Relaxed crystal structures

KPrS2 (R-3m), relaxed in HSEsol:
{"group": "R-3m", "cell": {"a": 4.18, "c": 21.845}, "sites": [["K", "3a", 0, 0, 0], ["Pr", "3b", 0, 0, 0.5], ["S", "6c", 0, 0, 0.2369]]}

KSbS2 (C2/c), relaxed in HSEsol:
{"group": "C2/c", "cell": {"a": 8.729, "b": 9.042, "c": 6.814, "beta": 121.71}, "sites": [["K", "4e", 0, 0.6425, 0.25], ["Sb", "4e", 0, 0.0931, 0.25], ["S", "8f", 0.2031, 0.9257, 0.2206]]}

NaSbS2 (C2/c), relaxed in HSEsol:
{"group": "C2/c", "cell": {"a": 8.208, "b": 8.214, "c": 6.776, "beta": 124.34}, "sites": [["Na", "4e", 0, 0.6349, 0.25], ["Sb", "4e", 0, 0.1043, 0.25], ["S", "8f", 0.2201, 0.9127, 0.2385]]}

CuSbS2 (Pnma), relaxed in HSEsol:
{"group": "Pnma", "cell": {"a": 5.987, "b": 3.763, "c": 14.298}, "sites": [["Cu", "4c", 0.7468, 0.75, 0.172], ["Sb", "4c", 0.2254, 0.25, 0.0626], ["S", "4c", 0.6227, 0.25, 0.0947], ["S", "4c", 0.1282, 0.75, 0.1759]]}

NaNbS2 (P63/mmc), relaxed in HSEsol:
{"group": "P6_3/mmc", "cell": {"a": 3.362, "c": 14.113}, "sites": [["Na", "2a", 0, 0, 0], ["Nb", "2b", 0, 0, 0.25], ["S", "4f", "1/3", "2/3", 0.141]]}

NaMoS2 (P-1), relaxed in HSEsol:
{"group": "P-1", "cell": {"a": 6.634, "b": 6.81, "c": 7.095, "alpha": 103.57, "beta": 89.85, "gamma": 60.37}, "sites": [["Na", "2i", -0.0074, 0.2724, 0.5158], ["Na", "2i", 0.4815, 0.28, 0.5116], ["Mo", "2i", 0.2002, 0.7914, 0.003], ["Mo", "2i", 0.2517, 0.1869, -0.0064], ["S", "2i", 0.8712, 0.0195, 0.2461], ["S", "2i", 0.3835, 0.9711, 0.2216], ["S", "2i", 0.8876, 0.4905, 0.1915], ["S", "2i", 0.385, 0.4609, 0.1742]]}
